Relaxed structures from a DFT study of Al(CH3)2Cl2 adsorbed on Al/Co-terminated CoAl(110)

They can include metastable forms and reference structures, such as a clean host or a free molecule. Learned potentials proposed many of the starting structures, and made any amorphous part.

A slab (Al33C2Cl2Co32H6), relaxed in rev-vdW-DF2 with the first 32 atoms held:
75
Lattice="9.8332 0 0 -3.2777 9.2708 0 0 0 25" pbc="T T F"
Al 0 0 6
Co 2.458 0 6
Al 4.917 0 6
Co 7.375 0 6
Co -0.819 2.318 6
Al 1.639 2.318 6
Co 4.097 2.318 6
Al 6.555 2.318 6
Al -1.639 4.635 6
Co 0.819 4.635 6
Al 3.278 4.635 6
Co 5.736 4.635 6
Co -2.458 6.953 6
Al 0 6.953 6
Co 2.458 6.953 6
Al 4.917 6.953 6
Co 0.819 1.159 8.007
Al 3.278 1.159 8.007
Co 5.736 1.159 8.007
Al 8.194 1.159 8.007
Al 0 3.477 8.007
Co 2.458 3.477 8.007
Al 4.917 3.477 8.007
Co 7.375 3.477 8.007
Co -0.819 5.794 8.007
Al 1.639 5.794 8.007
Co 4.097 5.794 8.007
Al 6.555 5.794 8.007
Al -1.639 8.112 8.007
Co 0.819 8.112 8.007
Al 3.278 8.112 8.007
Co 5.736 8.112 8.007
Al 0.001 0 10.009
Al 4.918 0.003 10.037
Co 7.376 0.003 9.988
Al 1.64 2.319 10.007
Co 4.101 2.32 9.99
Al 6.555 2.318 10.006
Co 9.011 2.316 9.988
Co 0.803 4.646 10.006
Al 3.277 4.636 10.01
Co 5.735 4.631 9.99
Al 8.192 4.633 10.038
Co -2.445 6.94 10.005
Co 2.443 6.965 10.006
Al 4.916 6.951 10.007
Co -0.803 9.263 10.005
Al 0 6.953 10.076
Co 0.827 1.158 11.927
Co 5.758 1.19 11.932
Co 7.352 3.445 11.932
Co 2.451 3.487 11.93
Co 4.085 5.797 11.93
Co 5.74 8.105 11.927
Al 8.209 1.149 12.141
Al 3.268 1.203 12.094
Al 0.012 3.439 12.085
Al 4.901 3.488 12.149
Co -0.855 5.768 12.063
Al 1.654 5.783 12.091
Al 6.511 5.789 12.094
Al -1.659 8.126 12.079
Al 3.317 8.113 12.085
Co 0.833 8.154 12.063
Cl -0.906 5.454 14.369
Cl 1.115 8.306 14.369
H 1.272 0.193 14.987
H 6.802 8.019 14.986
C -2.18 8.501 15.495
Al -0.58 7.366 15.616
H -2.509 8.734 16.523
H 1.136 6.151 17.106
C 0.25 6.779 17.284
H -0.456 6.193 17.894
H 0.569 7.641 17.892

A slab (Al33C2Cl2Co32H6), relaxed in rev-vdW-DF2 with the first 32 atoms held:
75
Lattice="9.8332 0 0 -3.2777 9.2708 0 0 0 25" pbc="T T F"
Al 0 0 6
Co 2.458 0 6
Al 4.917 0 6
Co 7.375 0 6
Co -0.819 2.318 6
Al 1.639 2.318 6
Co 4.097 2.318 6
Al 6.555 2.318 6
Al -1.639 4.635 6
Co 0.819 4.635 6
Al 3.278 4.635 6
Co 5.736 4.635 6
Co -2.458 6.953 6
Al 0 6.953 6
Co 2.458 6.953 6
Al 4.917 6.953 6
Co 0.819 1.159 8.007
Al 3.278 1.159 8.007
Co 5.736 1.159 8.007
Al 8.194 1.159 8.007
Al 0 3.477 8.007
Co 2.458 3.477 8.007
Al 4.917 3.477 8.007
Co 7.375 3.477 8.007
Co -0.819 5.794 8.007
Al 1.639 5.794 8.007
Co 4.097 5.794 8.007
Al 6.555 5.794 8.007
Al -1.639 8.112 8.007
Co 0.819 8.112 8.007
Al 3.278 8.112 8.007
Co 5.736 8.112 8.007
Al 0 0 10.009
Al 4.918 0.003 10.037
Co 7.376 0.004 9.988
Al 1.64 2.319 10.007
Co 4.1 2.32 9.99
Al 6.555 2.318 10.006
Co 9.011 2.316 9.988
Co 0.803 4.646 10.006
Al 3.277 4.636 10.01
Co 5.735 4.632 9.99
Al 8.192 4.634 10.037
Co -2.445 6.94 10.005
Co 2.443 6.965 10.006
Al 4.916 6.952 10.007
Co -0.803 9.263 10.005
Al 0 6.953 10.075
Co 0.826 1.155 11.927
Co 5.757 1.19 11.931
Co 7.353 3.446 11.931
Co 2.451 3.487 11.93
Co 4.085 5.797 11.93
Co 5.741 8.107 11.927
Al 8.208 1.149 12.142
Al 3.266 1.202 12.096
Al 0.012 3.438 12.086
Al 4.901 3.488 12.148
Co -0.853 5.767 12.06
Al 1.655 5.783 12.091
Al 6.511 5.791 12.096
Al -1.658 8.125 12.078
Al 3.318 8.113 12.086
Co 0.834 8.152 12.06
Cl -0.926 5.456 14.367
Cl 1.103 8.327 14.366
H -2.481 8.724 14.748
Al -0.486 7.297 15.686
C -2.084 8.426 15.733
H 1.403 0.086 16.286
H 6.932 7.905 16.26
H 1.342 6.008 16.959
C 0.474 6.62 17.247
H -0.181 5.996 17.876
H 0.842 7.445 17.876

A slab (Al33C2Cl2Co32H6), relaxed in rev-vdW-DF2 with the first 32 atoms held:
75
Lattice="9.8332 0 0 -3.2777 9.2708 0 0 0 25" pbc="T T F"
Al 0 0 6
Co 2.458 0 6
Al 4.917 0 6
Co 7.375 0 6
Co -0.819 2.318 6
Al 1.639 2.318 6
Co 4.097 2.318 6
Al 6.555 2.318 6
Al -1.639 4.635 6
Co 0.819 4.635 6
Al 3.278 4.635 6
Co 5.736 4.635 6
Co -2.458 6.953 6
Al 0 6.953 6
Co 2.458 6.953 6
Al 4.917 6.953 6
Co 0.819 1.159 8.007
Al 3.278 1.159 8.007
Co 5.736 1.159 8.007
Al 8.194 1.159 8.007
Al 0 3.477 8.007
Co 2.458 3.477 8.007
Al 4.917 3.477 8.007
Co 7.375 3.477 8.007
Co -0.819 5.794 8.007
Al 1.639 5.794 8.007
Co 4.097 5.794 8.007
Al 6.555 5.794 8.007
Al -1.639 8.112 8.007
Co 0.819 8.112 8.007
Al 3.278 8.112 8.007
Co 5.736 8.112 8.007
Co 2.459 0.001 9.993
Al 4.919 0.01 10.009
Al 1.638 2.317 10.04
Co 4.071 2.334 10.01
Al 6.547 2.312 10.009
Co 9.006 2.307 9.982
Al -1.639 4.634 10.04
Co 0.821 4.637 10.012
Al 3.279 4.637 10.037
Co 5.737 4.636 9.993
Co -2.434 6.934 10.011
Al 0.001 6.955 10.037
Co 2.466 6.964 9.982
Al 4.926 6.959 10.009
Co 4.096 9.269 9.99
Al 6.552 9.261 10.009
Co 0.792 1.124 11.934
Co 5.724 1.165 11.938
Co 7.352 3.439 11.934
Co 4.127 5.832 11.929
Co 5.745 8.103 11.938
Co 0.845 8.152 11.929
Al -0.029 3.435 12.02
Al 1.673 5.843 12.03
Al 8.172 1.128 12.144
Al 3.273 1.161 12.12
Co 2.441 3.504 12.059
Al 4.927 3.475 12.103
Co -0.788 5.786 12.059
Al 6.559 5.79 12.12
Al -1.644 8.121 12.103
Al 3.296 8.137 12.16
Cl 2.421 3.789 14.374
Cl -0.511 5.859 14.375
H -0.167 1.694 14.945
H 8.212 2.719 14.954
C -0.66 2.533 15.462
Al 0.469 4.136 15.578
H 8.94 2.194 16.487
H 1.693 5.872 17.036
C 1.07 4.986 17.23
H 1.664 4.287 17.84
H 0.212 5.308 17.842

A slab (Al33C2Cl2Co32H6), relaxed in rev-vdW-DF2 with the first 32 atoms held:
75
Lattice="9.8332 0 0 -3.2777 9.2708 0 0 0 25" pbc="T T F"
Al 0 0 6
Co 2.458 0 6
Al 4.917 0 6
Co 7.375 0 6
Co -0.819 2.318 6
Al 1.639 2.318 6
Co 4.097 2.318 6
Al 6.555 2.318 6
Al -1.639 4.635 6
Co 0.819 4.635 6
Al 3.278 4.635 6
Co 5.736 4.635 6
Co -2.458 6.953 6
Al 0 6.953 6
Co 2.458 6.953 6
Al 4.917 6.953 6
Co 0.819 1.159 8.007
Al 3.278 1.159 8.007
Co 5.736 1.159 8.007
Al 8.194 1.159 8.007
Al 0 3.477 8.007
Co 2.458 3.477 8.007
Al 4.917 3.477 8.007
Co 7.375 3.477 8.007
Co -0.819 5.794 8.007
Al 1.639 5.794 8.007
Co 4.097 5.794 8.007
Al 6.555 5.794 8.007
Al -1.639 8.112 8.007
Co 0.819 8.112 8.007
Al 3.278 8.112 8.007
Co 5.736 8.112 8.007
Al 4.92 0.01 10.009
Co 7.377 0.002 9.99
Al 1.637 2.316 10.037
Co 4.073 2.337 10.011
Al 6.547 2.312 10.009
Co 9.006 2.307 9.983
Co 0.819 4.634 10.012
Al 3.278 4.637 10.039
Co 5.735 4.635 9.993
Al 8.193 4.634 10.037
Co -2.432 6.937 10.011
Al 0.001 6.954 10.039
Co 2.466 6.964 9.982
Al 4.925 6.959 10.009
Co -0.82 9.27 9.993
Al 6.553 9.261 10.009
Co 0.794 1.119 11.929
Co 5.727 1.168 11.938
Co 7.345 3.439 11.93
Co 4.121 5.832 11.934
Co 0.847 8.146 11.934
Co 5.748 8.106 11.938
Al -0.034 3.429 12.03
Al 1.669 5.836 12.02
Al 3.283 1.15 12.103
Co 2.427 3.484 12.059
Al 4.913 3.48 12.12
Co -0.801 5.768 12.06
Al 6.546 5.796 12.104
Al -1.634 8.11 12.12
Al 3.3 8.143 12.144
Al 8.177 1.134 12.16
Cl 2.152 3.409 14.374
Cl -0.772 5.488 14.376
H 3.276 6.547 14.932
H 1.828 7.581 14.945
C 2.322 6.736 15.452
Al 1.184 5.14 15.575
H 2.569 7.069 16.475
H -0.04 3.417 17.05
C 0.588 4.301 17.235
H 1.449 3.979 17.842
H 0.002 5.007 17.844

A slab (Al33C2Cl2Co32H6), relaxed in rev-vdW-DF2 with the first 32 atoms held:
75
Lattice="9.8332 0 0 -3.2777 9.2708 0 0 0 25" pbc="T T F"
Al 0 0 6
Co 2.458 0 6
Al 4.917 0 6
Co 7.375 0 6
Co -0.819 2.318 6
Al 1.639 2.318 6
Co 4.097 2.318 6
Al 6.555 2.318 6
Al -1.639 4.635 6
Co 0.819 4.635 6
Al 3.278 4.635 6
Co 5.736 4.635 6
Co -2.458 6.953 6
Al 0 6.953 6
Co 2.458 6.953 6
Al 4.917 6.953 6
Co 0.819 1.159 8.007
Al 3.278 1.159 8.007
Co 5.736 1.159 8.007
Al 8.194 1.159 8.007
Al 0 3.477 8.007
Co 2.458 3.477 8.007
Al 4.917 3.477 8.007
Co 7.375 3.477 8.007
Co -0.819 5.794 8.007
Al 1.639 5.794 8.007
Co 4.097 5.794 8.007
Al 6.555 5.794 8.007
Al -1.639 8.112 8.007
Co 0.819 8.112 8.007
Al 3.278 8.112 8.007
Co 5.736 8.112 8.007
Al 0.001 0.001 10.028
Co 2.465 0.004 9.987
Al 4.92 0.007 9.997
Al 1.645 2.323 9.997
Co 4.095 2.319 9.981
Al 6.55 2.312 9.997
Co 9.012 2.315 9.99
Co 0.803 4.647 10.023
Al 3.275 4.628 9.997
Co 5.735 4.628 9.987
Co -2.452 6.949 10.032
Co 2.46 6.955 9.99
Al 4.916 6.952 10.028
Co 4.109 9.263 10.031
Al -1.635 4.637 10.05
Al 0 6.949 10.05
Co 0.848 1.196 11.911
Co 5.739 1.156 11.913
Co 7.349 3.421 11.926
Co 2.444 3.487 11.92
Co 4.071 5.755 11.912
Co 0.864 8.155 11.926
Co 5.812 8.06 12
Al 3.294 1.191 12.142
Al 8.194 1.159 12.136
Al 4.892 3.45 12.142
Al -0.003 3.453 12.091
Al 6.516 5.73 12.065
Co -0.877 5.834 12.124
Al 1.659 5.806 12.091
Al 3.279 8.111 12.135
Al -1.59 8.17 12.065
Cl 4.956 8.68 14.031
Cl -0.136 5.301 14.32
Al -2.01 6.637 14.472
H 6.546 4.439 15.03
H 5.402 5.809 15.047
H -0.343 8.558 15.025
H -2.01 9.194 15.055
C 6.43 5.502 15.29
C -1.384 8.321 15.292
H 6.554 5.599 16.384
H -1.428 8.17 16.386

A slab (Al33C2Cl2Co32H6), relaxed in rev-vdW-DF2 with the first 32 atoms held:
75
Lattice="9.8332 0 0 -3.2777 9.2708 0 0 0 25" pbc="T T F"
Al 0 0 6
Co 2.458 0 6
Al 4.917 0 6
Co 7.375 0 6
Co -0.819 2.318 6
Al 1.639 2.318 6
Co 4.097 2.318 6
Al 6.555 2.318 6
Al -1.639 4.635 6
Co 0.819 4.635 6
Al 3.278 4.635 6
Co 5.736 4.635 6
Co -2.458 6.953 6
Al 0 6.953 6
Co 2.458 6.953 6
Al 4.917 6.953 6
Co 0.819 1.159 8.007
Al 3.278 1.159 8.007
Co 5.736 1.159 8.007
Al 8.194 1.159 8.007
Al 0 3.477 8.007
Co 2.458 3.477 8.007
Al 4.917 3.477 8.007
Co 7.375 3.477 8.007
Co -0.819 5.794 8.007
Al 1.639 5.794 8.007
Co 4.097 5.794 8.007
Al 6.555 5.794 8.007
Al -1.639 8.112 8.007
Co 0.819 8.112 8.007
Al 3.278 8.112 8.007
Co 5.736 8.112 8.007
Co 7.358 0.004 10.006
Al 9.826 0.005 9.983
Al 1.639 2.318 10.003
Co 4.114 2.305 9.998
Co 8.997 2.331 9.998
Al -1.635 4.647 10.02
Al 3.285 4.63 9.983
Co 5.753 4.632 10.006
Co 0.81 4.651 10.003
Co -2.45 6.946 10.009
Co 2.45 6.96 10.009
Al 4.917 6.953 9.997
Co -0.81 9.256 10.003
Al 1.635 9.259 10.02
Al 6.556 2.318 10.066
Al 0 6.953 10.071
Co 0.785 1.13 11.913
Co 2.493 3.505 11.913
Co 4.077 5.75 11.905
Co 5.756 8.156 11.905
Co 5.634 1.11 12
Co 7.478 3.525 12
Al 3.175 1.216 12.073
Al 8.175 1.167 12.108
Al 0.103 3.419 12.073
Al 4.936 3.469 12.108
Co -0.807 5.744 12.079
Al 1.655 5.783 12.099
Al 6.453 5.873 12.094
Al 3.38 8.034 12.094
Al -1.655 8.123 12.1
Co 0.807 8.162 12.08
Cl 7.801 4.859 13.898
Cl 2.03 9.048 13.899
Al 0.002 6.951 14.225
H 2.313 5.774 14.852
H -2.296 8.163 14.85
C 1.32 5.932 15.302
C -1.314 7.968 15.309
H 0.911 4.936 15.543
H -0.884 8.947 15.583
H -1.489 7.407 16.243
H 1.469 6.471 16.254

A slab (Al33C2Cl2Co32H6), relaxed in rev-vdW-DF2 with the first 32 atoms held:
75
Lattice="9.8332 0 0 -3.2777 9.2708 0 0 0 25" pbc="T T F"
Al 0 0 6
Co 2.458 0 6
Al 4.917 0 6
Co 7.375 0 6
Co -0.819 2.318 6
Al 1.639 2.318 6
Co 4.097 2.318 6
Al 6.555 2.318 6
Al -1.639 4.635 6
Co 0.819 4.635 6
Al 3.278 4.635 6
Co 5.736 4.635 6
Co -2.458 6.953 6
Al 0 6.953 6
Co 2.458 6.953 6
Al 4.917 6.953 6
Co 0.819 1.159 8.007
Al 3.278 1.159 8.007
Co 5.736 1.159 8.007
Al 8.194 1.159 8.007
Al 0 3.477 8.007
Co 2.458 3.477 8.007
Al 4.917 3.477 8.007
Co 7.375 3.477 8.007
Co -0.819 5.794 8.007
Al 1.639 5.794 8.007
Co 4.097 5.794 8.007
Al 6.555 5.794 8.007
Al -1.639 8.112 8.007
Co 0.819 8.112 8.007
Al 3.278 8.112 8.007
Co 5.736 8.112 8.007
Al 0.005 0.013 10.019
Co 2.449 0.016 10
Co -0.8 2.317 10.005
Co 4.079 2.321 10
Al 6.556 2.319 9.999
Co 0.827 4.617 10.006
Al 3.268 4.626 10.019
Co 5.711 4.647 10.001
Al 8.183 4.643 9.993
Co 2.477 6.937 10.004
Al -0.001 6.952 9.999
Co 7.355 6.973 10.001
Al 1.648 9.264 9.99
Co 4.119 9.258 10.003
Al 1.639 2.318 10.079
Al 4.914 6.955 10.07
Co 5.722 1.136 11.908
Co 7.356 3.522 11.913
Co -0.869 5.797 11.913
Co 0.836 8.133 11.908
Co 4.001 5.719 12.04
Co 5.776 8.227 12.04
Co 0.756 1.102 12.125
Al 3.304 1.14 12.099
Al 8.113 1.243 12.073
Al 4.961 3.412 12.071
Al -0.045 3.509 12.11
Co 2.491 3.555 12.125
Al 1.533 5.843 12.074
Al 6.528 5.814 12.095
Al -1.563 8.092 12.07
Al 3.279 8.111 12.118
H 3.996 5.542 13.738
H 5.939 8.292 13.739
C 3.467 4.48 13.755
C -3.073 9.149 13.756
Al 1.638 2.319 14.046
H 4.213 3.879 14.313
H -2.257 8.649 14.317
H 9.548 0.533 14.501
H 2.687 4.719 14.503
Cl 3.11 1.278 15.24
Cl 0.232 3.313 15.344

A slab (Al33C2Cl2Co32H6), relaxed in rev-vdW-DF2 with the first 32 atoms held:
75
Lattice="9.8332 0 0 -3.2777 9.2708 0 0 0 25" pbc="T T F"
Al 0 0 6
Co 2.458 0 6
Al 4.917 0 6
Co 7.375 0 6
Co -0.819 2.318 6
Al 1.639 2.318 6
Co 4.097 2.318 6
Al 6.555 2.318 6
Al -1.639 4.635 6
Co 0.819 4.635 6
Al 3.278 4.635 6
Co 5.736 4.635 6
Co -2.458 6.953 6
Al 0 6.953 6
Co 2.458 6.953 6
Al 4.917 6.953 6
Co 0.819 1.159 8.007
Al 3.278 1.159 8.007
Co 5.736 1.159 8.007
Al 8.194 1.159 8.007
Al 0 3.477 8.007
Co 2.458 3.477 8.007
Al 4.917 3.477 8.007
Co 7.375 3.477 8.007
Co -0.819 5.794 8.007
Al 1.639 5.794 8.007
Co 4.097 5.794 8.007
Al 6.555 5.794 8.007
Al -1.639 8.112 8.007
Co 0.819 8.112 8.007
Al 3.278 8.112 8.007
Co 5.736 8.112 8.007
Co 7.354 0.007 10.004
Al 9.824 0.006 9.984
Al 1.638 2.316 10
Co 4.11 2.308 9.999
Co 9 2.335 10.002
Al -1.635 4.647 10.019
Co 0.806 4.643 10.007
Al 3.282 4.632 9.986
Co 5.749 4.627 9.999
Co -2.442 6.953 10.004
Co 2.447 6.963 10.008
Al 4.918 6.954 10
Co -0.814 9.256 10.005
Al 1.629 9.263 10.021
Al 6.55 2.321 10.064
Al 0 6.954 10.072
Co 0.763 1.14 11.911
Co 2.468 3.518 11.91
Co 4.062 5.77 11.909
Co 5.736 8.171 11.91
Co 5.621 1.122 11.997
Co 7.377 3.595 11.998
Al 3.157 1.228 12.074
Al 8.158 1.185 12.09
Al 0.083 3.419 12.089
Al 4.91 3.481 12.129
Co -0.882 5.792 12.079
Al 1.639 5.794 12.085
Al 6.451 5.884 12.069
Al -1.671 8.135 12.121
Al 3.362 8.051 12.094
Co 0.796 8.17 12.085
Cl -1.349 4.374 13.908
Cl 2.011 9.086 13.896
Al 0 6.929 14.236
H 1.576 4.889 14.878
H -2.352 7.859 15.006
C 1.398 5.916 15.232
H 2.373 6.429 15.241
C -1.31 7.906 15.36
H -1.044 8.973 15.435
H 1.05 5.847 16.278
H -1.281 7.482 16.378
